Relaxed surfaces of HgZn6O7 (P63)

Miller indices refer to the conventional cell with roughly a = 8.7 Å, c = 5.3 Å. A slab's termination, or an adsorbate's site, needn't be the most stable one. Unless it was free, the lattice is the bulk crystal's, which may come from another functional.

A (12-30) slab (12 Hg, 84 O and 72 Zn atoms), relaxed in r2SCAN+rVV10 with the first 56 atoms held:
168
Lattice="5.2862 0 0 0 22.9966 0 0 0 29.5756" pbc="T T F"
Zn 0.014 3.281 12.801
O 1.989 3.302 12.81
O 1.954 12.924 12.777
Zn 5.286 16.43 12.826
O 1.954 16.634 12.76
Zn 0.014 0.08 12.932
O 1.989 0.062 12.946
Zn 5.286 6.625 12.927
Zn 0.014 9.78 12.94
O 1.989 9.777 12.917
Zn 5.286 13.082 12.92
Hg 0.007 19.711 12.891
O 2.29 19.711 12.891
O 1.954 6.58 13.136
O 4.597 4.918 13.594
Zn 2.657 1.718 13.79
O 4.633 1.721 13.814
Zn 2.642 4.873 13.803
Zn 2.657 11.418 13.799
O 4.633 11.437 13.785
Hg 2.65 14.784 13.839
O 4.933 14.784 13.839
Zn 2.642 21.412 13.81
Zn 2.657 8.218 13.929
O 4.633 8.196 13.92
Zn 2.642 18.065 13.905
O 4.597 17.861 13.97
O 4.597 21.571 13.954
O 1.954 1.85 15.605
Zn 0.014 11.494 15.646
O 1.954 21.137 15.622
Zn 5.286 1.647 15.671
Hg 0.007 4.928 15.736
O 2.29 4.928 15.736
O 1.989 11.515 15.655
Zn 0.014 8.293 15.777
O 1.989 8.275 15.791
Zn 5.286 14.838 15.772
Zn 0.014 17.993 15.785
O 1.989 17.99 15.762
Zn 5.286 21.296 15.765
O 1.954 14.793 15.981
O 4.597 13.131 16.439
Zn 2.657 9.931 16.635
Zn 2.642 13.086 16.648
Zn 2.657 19.631 16.644
O 4.633 19.65 16.63
Hg 2.65 0 16.685
O 4.933 0 16.685
Zn 2.642 3.281 16.75
Zn 2.642 6.629 16.655
O 4.633 9.934 16.659
O 4.597 3.078 16.815
O 4.597 6.788 16.799
Zn 2.657 16.431 16.774
O 4.633 16.409 16.765
O 1.965 0.328 7.075
O 2.409 3.308 7.133
O 1.979 19.391 7.097
O 2.015 9.871 7.173
Hg 0.316 3.304 7.338
O 2.014 6.626 7.34
O 2.006 13.163 7.342
O 2.037 16.341 7.332
Hg 2.505 21.358 7.348
Zn 0.199 9.872 7.477
Zn 0.192 0.003 7.615
Zn 0.177 13.173 7.559
Zn 0.222 16.365 7.616
Zn 0.185 19.609 7.647
Zn 0.203 6.668 7.662
O 4.604 11.509 7.844
Zn 2.687 4.989 8.038
Zn 2.663 8.294 8.028
Zn 2.653 11.485 7.962
Zn 2.696 17.943 8.13
O 4.795 21.312 8.108
Zn 2.698 1.711 8.202
O 4.631 8.3 8.179
Zn 2.673 14.744 8.158
O 4.648 14.768 8.246
O 4.653 17.979 8.175
O 4.627 1.534 8.312
O 4.62 5.092 8.252
O 1.96 4.694 9.904
O 1.955 8.42 9.927
O 2.307 11.507 9.991
O 1.983 18.097 10.007
O 1.99 1.575 10.066
Zn 0.013 4.851 10.107
Zn 0.015 8.226 10.077
Hg 0.054 11.495 10.09
O 1.995 14.826 10.097
Zn 0.037 14.85 10.149
Zn 0.028 18.065 10.099
O 1.918 21.382 10.135
Zn 5.27 21.404 10.084
Zn 0.027 1.579 10.177
O 4.563 19.715 10.755
Zn 2.636 16.493 10.935
Zn 2.595 19.754 10.905
Zn 2.647 3.202 10.953
O 4.621 3.234 10.955
Hg 2.616 6.55 10.963
O 4.915 6.554 10.994
Zn 2.622 9.872 11.038
Zn 2.633 13.187 10.951
O 4.615 16.475 10.984
Zn 2.612 22.94 11.025
O 4.579 9.678 11.133
O 4.59 13.334 11.106
O 4.606 22.981 11.07
O 1.936 10.033 18.443
O 1.946 6.377 18.47
Zn 5.265 9.839 18.537
O 1.963 19.727 18.505
O 1.972 3.236 18.592
Zn 5.279 3.218 18.64
Zn 5.276 6.525 18.624
O 2.272 13.157 18.581
Hg 5.259 13.161 18.613
Zn 0.004 16.51 18.622
O 1.978 16.478 18.621
Zn 5.255 19.768 18.55
Zn 5.238 22.954 18.67
O 1.92 22.993 18.82
Zn 2.68 4.861 19.426
Zn 2.67 18.133 19.399
O 4.561 21.326 19.441
Zn 2.672 1.646 19.476
O 4.638 4.885 19.478
Hg 2.697 8.216 19.485
Zn 2.658 11.485 19.499
Zn 2.656 14.86 19.469
O 4.633 18.137 19.51
Zn 2.627 21.303 19.491
O 4.626 1.614 19.568
O 4.95 8.204 19.585
O 4.599 11.292 19.648
O 4.603 15.017 19.671
O 2.005 4.944 21.33
O 1.977 14.62 21.324
O 1.984 18.177 21.264
O 2.01 1.733 21.4
Zn 0.053 1.769 21.446
Zn 0.03 4.968 21.417
O 1.988 11.412 21.397
Zn 0.055 18 21.374
Zn 0.02 11.418 21.547
Zn 0.044 14.722 21.537
O 2.152 21.395 21.467
Zn 0.01 8.227 21.613
O 1.961 8.202 21.732
Zn 2.829 0.102 21.929
Zn 2.846 13.043 21.914
Zn 2.865 3.347 21.959
Zn 2.82 6.539 22.017
Zn 2.835 19.708 21.96
Zn 2.842 9.839 22.099
O 4.68 3.37 22.243
O 4.649 6.548 22.234
O 4.657 13.085 22.236
Hg 2.959 16.408 22.238
Hg 5.148 21.35 22.227
O 4.658 9.84 22.402
O 5.052 16.404 22.442
O 4.622 0.32 22.478
O 4.608 19.383 22.501
